Relaxed structures from a DFT study of these cases:
- interstitial Cl in ScSi (Cmcm)
- off-center Cl on Sc's site in ScSi (Cmcm)
- off-center Cl on Si's site in ScSi (Cmcm)

They can include metastable forms and reference structures, such as a clean host or a free molecule. Learned potentials proposed many of the starting structures, and made any amorphous part.

A periodic cell (ClSc96Si96), relaxed in r2SCAN:
193
Lattice="15.961 0 0 -7.9805 9.8928 -10.9964 -7.9805 9.8928 10.9964" pbc="T T T"
Si -5.944 10.677 -10.052
Si -1.995 10.688 -10.076
Si 1.954 10.677 -10.052
Si 5.985 10.512 -9.944
Si 5.985 9.008 -8.176
Si -5.982 9.083 -8.232
Si -1.995 9.094 -8.239
Si 1.992 9.083 -8.232
Sc -7.981 11.263 -8.246
Sc -3.98 11.266 -8.232
Sc -0.011 11.266 -8.232
Sc 3.991 11.263 -8.246
Sc -3.99 8.519 -6.408
Sc 0 8.519 -6.408
Sc 3.977 8.503 -6.383
Sc 7.994 8.503 -6.383
Si -5.986 10.688 -6.411
Si -1.995 10.689 -6.407
Si 1.996 10.688 -6.411
Si 5.985 10.682 -6.409
Sc -9.976 13.464 -6.398
Sc -5.981 13.46 -6.405
Sc -1.995 13.457 -6.414
Sc 1.991 13.46 -6.405
Si 3.992 4.145 -4.584
Si 7.979 4.145 -4.584
Si 0.025 4.161 -4.6
Si 11.946 4.161 -4.6
Sc -1.995 6.34 -4.604
Sc 2.007 6.33 -4.596
Sc 5.985 6.319 -4.588
Sc 9.963 6.33 -4.596
Si -5.983 9.102 -4.574
Si -1.995 9.103 -4.578
Si 1.993 9.102 -4.574
Si 5.985 9.085 -4.569
Sc -7.982 11.267 -4.58
Sc -3.991 11.27 -4.579
Sc 0.001 11.27 -4.579
Sc 3.992 11.267 -4.58
Si -7.98 14.04 -4.577
Si -3.991 14.035 -4.578
Si 0.001 14.035 -4.578
Si 3.989 14.04 -4.577
Sc -1.995 3.686 -2.85
Sc 5.985 3.571 -2.752
Si 3.992 5.744 -2.752
Si 7.978 5.744 -2.752
Si -4.009 5.795 -2.773
Si 0.019 5.795 -2.773
Sc -9.976 13.465 -2.75
Sc 2.004 3.572 -2.749
Sc 9.967 3.572 -2.749
Sc -3.993 8.542 -2.749
Sc 0.003 8.542 -2.749
Sc 3.99 8.521 -2.743
Sc 7.981 8.521 -2.743
Si -5.989 10.701 -2.748
Si -1.995 10.697 -2.747
Si 1.999 10.701 -2.748
Si 5.985 10.691 -2.748
Sc -5.988 13.465 -2.747
Sc -1.995 13.461 -2.745
Sc 1.997 13.465 -2.747
Si -11.97 15.634 -2.748
Si -7.981 15.634 -2.748
Si -3.989 15.632 -2.75
Si -0.001 15.632 -2.75
Sc 0.182 1.347 -0.916
Sc 11.789 1.347 -0.916
Sc 3.996 1.374 -0.916
Sc 7.974 1.374 -0.916
Cl 13.966 2.307 -0.916
Si 3.997 4.153 -0.916
Si 7.974 4.153 -0.916
Si 0.107 4.283 -0.916
Si 11.864 4.283 -0.916
Sc -1.995 6.337 -0.916
Sc 5.985 6.326 -0.916
Sc 2.018 6.36 -0.916
Sc 9.953 6.36 -0.916
Si -5.987 9.116 -0.916
Si -1.995 9.102 -0.916
Si 1.997 9.116 -0.916
Si 5.985 9.105 -0.916
Sc -7.984 11.273 -0.916
Sc -3.992 11.275 -0.916
Sc 0.002 11.275 -0.916
Sc 3.994 11.273 -0.916
Si -7.983 14.042 -0.916
Si -3.993 14.04 -0.916
Si 0.003 14.04 -0.916
Si 3.993 14.042 -0.916
Sc -9.976 16.214 -0.916
Sc -5.987 16.207 -0.916
Sc -1.995 16.194 -0.916
Sc 1.997 16.207 -0.916
Si -1.995 18.924 -0.916
Sc 2.004 3.572 0.917
Sc 5.985 3.571 0.919
Sc 9.967 3.572 0.917
Si 3.992 5.744 0.919
Si 7.978 5.744 0.919
Si -4.009 5.795 0.94
Si 0.019 5.795 0.94
Sc -3.993 8.542 0.916
Sc 0.003 8.542 0.916
Sc 3.99 8.521 0.91
Sc 7.981 8.521 0.91
Si -5.989 10.701 0.915
Si -1.995 10.697 0.915
Si 1.999 10.701 0.915
Si 5.985 10.691 0.916
Sc -9.976 13.465 0.918
Sc -5.988 13.465 0.914
Sc -1.995 13.461 0.913
Sc 1.997 13.465 0.914
Si -11.97 15.634 0.915
Si -7.981 15.634 0.915
Si -3.989 15.632 0.917
Si -0.001 15.632 0.917
Sc -11.961 18.402 0.928
Sc -7.99 18.402 0.928
Sc -4.003 18.398 0.922
Sc 0.013 18.398 0.922
Sc -1.995 3.686 1.018
Si -5.983 9.102 2.741
Si -1.995 9.103 2.745
Si 1.993 9.102 2.741
Si 5.985 9.085 2.736
Sc -7.982 11.267 2.747
Sc -3.991 11.27 2.746
Sc 0.001 11.27 2.746
Sc 3.992 11.267 2.747
Si -7.98 14.04 2.745
Si -3.991 14.035 2.746
Si 0.001 14.035 2.746
Si 3.989 14.04 2.745
Sc -9.976 16.213 2.746
Sc -5.983 16.209 2.746
Sc 1.993 16.209 2.746
Si 3.992 4.145 2.751
Si 7.979 4.145 2.751
Si 0.025 4.161 2.767
Si 11.946 4.161 2.767
Sc -1.995 6.34 2.771
Sc 2.007 6.33 2.763
Sc 5.985 6.319 2.755
Sc 9.963 6.33 2.763
Sc -1.995 16.174 2.762
Si -3.995 5.748 4.593
Si 0.004 5.748 4.593
Si 3.992 5.734 4.583
Si 7.979 5.734 4.583
Sc -3.99 8.519 4.575
Sc 0 8.519 4.575
Sc 3.977 8.503 4.55
Sc 7.994 8.503 4.55
Si -5.986 10.688 4.578
Si -1.995 10.689 4.574
Si 1.996 10.688 4.578
Si 5.985 10.682 4.576
Sc -9.976 13.464 4.565
Sc -5.981 13.46 4.572
Sc -1.995 13.457 4.581
Sc 1.991 13.46 4.572
Si -11.975 15.641 4.571
Si -7.976 15.641 4.571
Si -3.989 15.627 4.581
Si -0.001 15.627 4.581
Si 5.985 9.008 6.344
Sc -1.995 6.321 6.417
Sc 1.997 6.316 6.418
Sc 5.985 6.281 6.402
Sc 9.973 6.316 6.418
Si -5.982 9.083 6.399
Si -1.995 9.094 6.406
Si 1.992 9.083 6.399
Sc -7.981 11.263 6.413
Sc -3.98 11.266 6.399
Sc -0.011 11.266 6.399
Sc 3.991 11.263 6.413
Si 5.985 10.512 8.111
Sc -3.98 8.509 8.236
Sc -0.01 8.509 8.236
Sc 3.977 8.505 8.242
Sc 7.993 8.505 8.242
Si -5.944 10.677 8.219
Si -1.995 10.688 8.243
Si 1.954 10.677 8.219
Si -5.956 9.078 10.08
Si -1.995 9.095 10.08
Si 1.966 9.078 10.08

A periodic cell (ClSc95Si96), relaxed in r2SCAN:
192
Lattice="15.961 0 0 -7.9805 9.8928 -10.9964 -7.9805 9.8928 10.9964" pbc="T T T"
Si -6.001 10.701 -10.085
Si -1.995 10.694 -10.082
Si 2.011 10.701 -10.085
Si 5.985 10.716 -10.069
Si -1.995 9.097 -8.251
Sc -3.993 11.269 -8.251
Sc 0.003 11.269 -8.251
Si -5.982 9.105 -8.242
Si 1.992 9.105 -8.242
Si 5.985 9.088 -8.234
Sc -7.978 11.276 -8.232
Sc 3.988 11.276 -8.232
Sc -3.991 8.519 -6.415
Sc 0.001 8.519 -6.415
Sc 3.991 8.523 -6.412
Sc 7.98 8.523 -6.412
Si -5.983 10.695 -6.409
Si -1.995 10.684 -6.416
Si 1.993 10.695 -6.409
Si 5.985 10.693 -6.408
Sc -9.976 13.471 -6.414
Sc -5.985 13.464 -6.412
Sc -1.995 13.453 -6.421
Sc 1.994 13.464 -6.412
Si -0.009 4.2 -4.6
Si 3.994 4.153 -4.586
Si 7.977 4.153 -4.586
Si 11.98 4.2 -4.6
Sc -1.995 6.289 -4.583
Sc 2.008 6.333 -4.58
Sc 5.985 6.326 -4.579
Sc 9.963 6.333 -4.58
Si -5.985 9.099 -4.58
Si -1.995 9.082 -4.584
Si 1.994 9.099 -4.58
Si 5.985 9.104 -4.579
Sc -7.98 11.273 -4.578
Sc -3.987 11.261 -4.579
Sc -0.003 11.261 -4.579
Sc 3.99 11.273 -4.578
Si -7.98 14.047 -4.581
Si -3.991 14.028 -4.584
Si 0.001 14.028 -4.584
Si 3.99 14.047 -4.581
Cl -1.995 2.494 -2.749
Sc 2.025 3.59 -2.749
Sc 5.985 3.573 -2.749
Sc 9.946 3.59 -2.749
Si -3.993 5.718 -2.749
Si 0.002 5.718 -2.749
Si 4 5.749 -2.749
Si 7.971 5.749 -2.749
Sc -3.991 8.499 -2.749
Sc 0.001 8.499 -2.749
Sc 3.994 8.522 -2.749
Sc 7.977 8.522 -2.749
Si -5.984 10.69 -2.749
Si -1.995 10.674 -2.749
Si 1.994 10.69 -2.749
Si 5.985 10.698 -2.749
Sc -1.995 13.447 -2.749
Sc -9.976 13.47 -2.749
Sc -5.986 13.462 -2.749
Sc 1.996 13.462 -2.749
Si -11.972 15.641 -2.749
Si -7.98 15.641 -2.749
Si -3.986 15.616 -2.749
Si -0.004 15.616 -2.749
Sc -0.052 1.377 -0.944
Sc 3.988 1.38 -0.918
Sc 7.983 1.38 -0.918
Sc 12.023 1.377 -0.944
Si -0.009 4.2 -0.898
Si 3.994 4.153 -0.912
Si 7.977 4.153 -0.912
Si 11.98 4.2 -0.898
Sc -1.995 6.289 -0.915
Sc 2.008 6.333 -0.918
Sc 5.985 6.326 -0.919
Sc 9.963 6.333 -0.918
Si -5.985 9.099 -0.918
Si -1.995 9.082 -0.915
Si 1.994 9.099 -0.918
Si 5.985 9.104 -0.919
Sc -7.98 11.273 -0.921
Sc -3.987 11.261 -0.919
Sc -0.003 11.261 -0.919
Sc 3.99 11.273 -0.921
Si -7.98 14.047 -0.917
Si -3.991 14.028 -0.914
Si 0.001 14.028 -0.914
Si 3.99 14.047 -0.917
Sc -9.976 16.219 -0.915
Sc -5.982 16.214 -0.919
Sc -1.995 16.172 -0.902
Sc 1.992 16.214 -0.919
Si -1.995 18.884 -0.786
Sc 1.993 3.577 0.91
Sc 5.985 3.575 0.919
Sc 9.978 3.577 0.91
Si 3.992 5.747 0.921
Si 7.979 5.747 0.921
Si -4.007 5.756 0.927
Si 0.017 5.756 0.927
Sc -3.991 8.519 0.917
Sc 0.001 8.519 0.917
Sc 3.991 8.523 0.914
Sc 7.98 8.523 0.914
Si -5.983 10.695 0.91
Si -1.995 10.684 0.918
Si 1.993 10.695 0.91
Si 5.985 10.693 0.91
Sc -9.976 13.471 0.916
Sc -5.985 13.464 0.914
Sc -1.995 13.453 0.923
Sc 1.994 13.464 0.914
Si -11.974 15.647 0.91
Si -7.977 15.647 0.91
Si -3.991 15.626 0.917
Si 0.001 15.626 0.917
Sc -11.976 18.417 0.915
Sc -7.975 18.417 0.915
Sc -4.015 18.401 0.95
Sc 0.024 18.401 0.95
Sc -1.995 3.596 0.963
Si 3.988 4.148 2.748
Si 7.983 4.148 2.748
Si -5.982 9.105 2.743
Si 1.992 9.105 2.743
Si 5.985 9.088 2.736
Sc -7.978 11.276 2.734
Sc 3.988 11.276 2.734
Si -7.973 14.05 2.744
Si 3.982 14.05 2.744
Sc -9.976 16.223 2.738
Sc -5.978 16.221 2.74
Sc -1.995 16.215 2.742
Sc 1.988 16.221 2.74
Si 0.008 4.157 2.755
Si 11.963 4.157 2.755
Sc -1.995 6.33 2.761
Sc 2.003 6.328 2.758
Sc 5.985 6.322 2.757
Sc 9.968 6.328 2.758
Si -1.995 9.097 2.752
Sc -3.993 11.269 2.752
Sc 0.003 11.269 2.752
Si -3.992 14.041 2.75
Si 0.002 14.041 2.75
Sc 3.966 8.508 4.548
Sc 8.005 8.508 4.548
Sc -9.976 13.489 4.535
Si 3.99 5.734 4.581
Si 7.981 5.734 4.581
Si -3.993 5.754 4.588
Si 0.003 5.754 4.588
Sc -3.996 8.525 4.583
Sc 0.006 8.525 4.583
Si -6.001 10.701 4.587
Si -1.995 10.694 4.584
Si 2.011 10.701 4.587
Si 5.985 10.716 4.571
Sc -5.988 13.47 4.588
Sc -1.995 13.467 4.579
Sc 1.998 13.47 4.588
Si -11.988 15.649 4.571
Si -7.964 15.649 4.571
Si -3.989 15.639 4.578
Si -0.001 15.639 4.578
Si 5.985 8.992 6.284
Sc -1.995 6.326 6.413
Sc 1.998 6.321 6.417
Sc 5.985 6.28 6.4
Sc 9.972 6.321 6.417
Si -5.991 9.106 6.411
Si -1.995 9.099 6.416
Si 2.001 9.106 6.411
Sc -8.033 11.27 6.442
Sc -3.993 11.273 6.416
Sc 0.003 11.273 6.416
Sc 4.043 11.27 6.442
Sc -3.999 8.525 8.247
Sc 0.009 8.525 8.247
Sc 3.942 8.47 8.247
Sc 8.029 8.47 8.247
Si 5.985 10.155 8.247
Si -6.013 10.713 8.247
Si -1.995 10.692 8.247
Si 2.023 10.713 8.247
Si -5.991 9.106 10.084
Si -1.995 9.099 10.078
Si 2.001 9.106 10.084

A periodic cell (ClSc96Si95), relaxed in r2SCAN:
192
Lattice="15.961 0 0 -7.9805 9.8928 -10.9964 -7.9805 9.8928 10.9964" pbc="T T T"
Si -6.009 10.689 -10.089
Si -1.995 10.688 -10.094
Si 2.019 10.689 -10.089
Si 5.985 10.657 -10.073
Si -5.992 9.092 -8.251
Si -1.995 9.096 -8.259
Si 2.002 9.092 -8.251
Sc -3.999 11.262 -8.262
Sc 0.008 11.262 -8.262
Si 5.985 9.075 -8.213
Sc -7.987 11.264 -8.245
Sc 3.996 11.264 -8.245
Sc -3.991 8.522 -6.421
Sc 0.001 8.522 -6.421
Sc 3.988 8.513 -6.404
Sc 7.983 8.513 -6.404
Si -5.988 10.688 -6.419
Si -1.995 10.694 -6.429
Si 1.998 10.688 -6.419
Si 5.985 10.686 -6.407
Sc -9.976 13.463 -6.413
Sc -5.989 13.459 -6.418
Sc -1.995 13.454 -6.427
Sc 1.998 13.459 -6.418
Si 3.984 4.143 -4.577
Si 7.987 4.143 -4.577
Si -0.002 4.174 -4.586
Si 11.973 4.174 -4.586
Sc 2.001 6.33 -4.588
Sc 5.985 6.316 -4.578
Sc 9.97 6.33 -4.588
Sc -1.995 6.372 -4.61
Si -5.986 9.101 -4.583
Si -1.995 9.116 -4.587
Si 1.996 9.101 -4.583
Si 5.985 9.1 -4.576
Sc -7.981 11.27 -4.58
Sc -3.991 11.267 -4.587
Sc 0.001 11.267 -4.587
Sc 3.991 11.27 -4.58
Si -7.979 14.044 -4.581
Si -3.992 14.027 -4.588
Si 0.002 14.027 -4.588
Si 3.989 14.044 -4.581
Sc 1.982 3.583 -2.749
Sc 5.985 3.568 -2.749
Sc 9.989 3.583 -2.749
Sc -1.995 3.88 -2.749
Si 3.989 5.744 -2.749
Si 7.982 5.744 -2.749
Si -4.013 5.809 -2.749
Si 0.022 5.809 -2.749
Sc -3.991 8.545 -2.749
Sc 0 8.545 -2.749
Sc 3.99 8.52 -2.749
Sc 7.981 8.52 -2.749
Si -5.987 10.695 -2.749
Si -1.995 10.702 -2.749
Si 1.996 10.695 -2.749
Si 5.985 10.689 -2.749
Sc -9.976 13.467 -2.749
Sc -5.986 13.46 -2.749
Sc -1.995 13.454 -2.749
Sc 1.996 13.46 -2.749
Si -11.975 15.641 -2.749
Si -7.976 15.641 -2.749
Si -3.985 15.612 -2.749
Si -0.005 15.612 -2.749
Sc -0.066 1.376 -0.922
Sc 3.971 1.369 -0.926
Sc 8 1.369 -0.926
Sc 12.036 1.376 -0.922
Si 3.984 4.143 -0.921
Si 7.987 4.143 -0.921
Si -0.002 4.174 -0.912
Si 11.973 4.174 -0.912
Sc 2.001 6.33 -0.91
Sc 5.985 6.316 -0.92
Sc 9.97 6.33 -0.91
Sc -1.995 6.372 -0.888
Si -5.986 9.101 -0.916
Si -1.995 9.116 -0.911
Si 1.996 9.101 -0.916
Si 5.985 9.1 -0.923
Sc -7.981 11.27 -0.918
Sc -3.991 11.267 -0.911
Sc 0.001 11.267 -0.911
Sc 3.991 11.27 -0.918
Si -7.979 14.044 -0.918
Si -3.992 14.027 -0.91
Si 0.002 14.027 -0.91
Si 3.989 14.044 -0.918
Sc -9.976 16.215 -0.918
Sc -5.976 16.21 -0.914
Sc -1.995 16.168 -0.892
Sc 1.986 16.21 -0.914
Si -1.995 18.905 -0.879
Sc -1.995 3.577 0.937
Sc 1.984 3.567 0.91
Sc 5.985 3.566 0.905
Sc 9.987 3.567 0.91
Si 3.987 5.736 0.912
Si 7.983 5.736 0.912
Si -3.991 5.751 0.927
Si 0 5.751 0.927
Sc -3.991 8.522 0.923
Sc 0.001 8.522 0.923
Sc 3.988 8.513 0.906
Sc 7.983 8.513 0.906
Si -5.988 10.688 0.921
Si -1.995 10.694 0.931
Si 1.998 10.688 0.921
Si 5.985 10.686 0.909
Sc -9.976 13.463 0.914
Sc -5.989 13.459 0.919
Sc -1.995 13.454 0.929
Sc 1.998 13.459 0.919
Si -11.973 15.638 0.913
Si -7.978 15.638 0.913
Si -3.993 15.619 0.929
Si 0.003 15.619 0.929
Sc -11.978 18.412 0.905
Sc -7.973 18.412 0.905
Sc -3.972 18.39 0.928
Sc -0.018 18.39 0.928
Si 3.985 4.138 2.739
Si 7.985 4.138 2.739
Sc 1.996 6.318 2.748
Sc 5.985 6.303 2.726
Sc 9.975 6.318 2.748
Si 5.985 9.075 2.715
Sc -7.987 11.264 2.747
Sc 3.996 11.264 2.747
Si -7.982 14.043 2.745
Si 3.991 14.043 2.745
Sc -9.976 16.217 2.743
Si -0.001 4.15 2.753
Si 11.972 4.15 2.753
Sc -1.995 6.324 2.756
Si -5.992 9.092 2.753
Si -1.995 9.096 2.761
Si 2.002 9.092 2.753
Sc -3.999 11.262 2.764
Sc 0.008 11.262 2.764
Si -3.995 14.03 2.759
Si 0.005 14.03 2.759
Sc -5.985 16.21 2.75
Sc -1.995 16.196 2.772
Sc 1.994 16.21 2.75
Si -3.993 5.746 4.586
Si 0.002 5.746 4.586
Si 3.987 5.726 4.57
Si 7.983 5.726 4.57
Sc -3.998 8.519 4.593
Sc 0.008 8.519 4.593
Sc 4.008 8.497 4.57
Sc 7.962 8.497 4.57
Si -6.009 10.689 4.591
Si -1.995 10.688 4.595
Si 2.019 10.689 4.591
Si 5.985 10.657 4.575
Sc -9.976 13.469 4.562
Sc -5.996 13.459 4.588
Sc -1.995 13.459 4.593
Sc 2.006 13.459 4.588
Si -11.971 15.644 4.571
Si -7.98 15.644 4.571
Si -3.993 15.628 4.586
Si 0.003 15.628 4.586
Sc -1.995 6.322 6.416
Sc 2.005 6.317 6.412
Sc 5.985 6.275 6.39
Sc 9.966 6.317 6.412
Si 5.985 9.012 6.377
Si -6.007 9.09 6.414
Si -1.995 9.092 6.422
Si 2.017 9.09 6.414
Sc -8.046 11.269 6.42
Sc -4.01 11.262 6.424
Sc 0.02 11.262 6.424
Sc 4.056 11.269 6.42
Sc -4.009 8.522 8.247
Sc 0.019 8.522 8.247
Sc 4.009 8.463 8.247
Sc 7.962 8.463 8.247
Si -6.057 10.692 8.247
Si -1.995 10.691 8.247
Si 2.067 10.692 8.247
Cl 5.985 11.429 8.247
Si -6.007 9.09 10.081
Si -1.995 9.092 10.072
Si 2.017 9.09 10.081
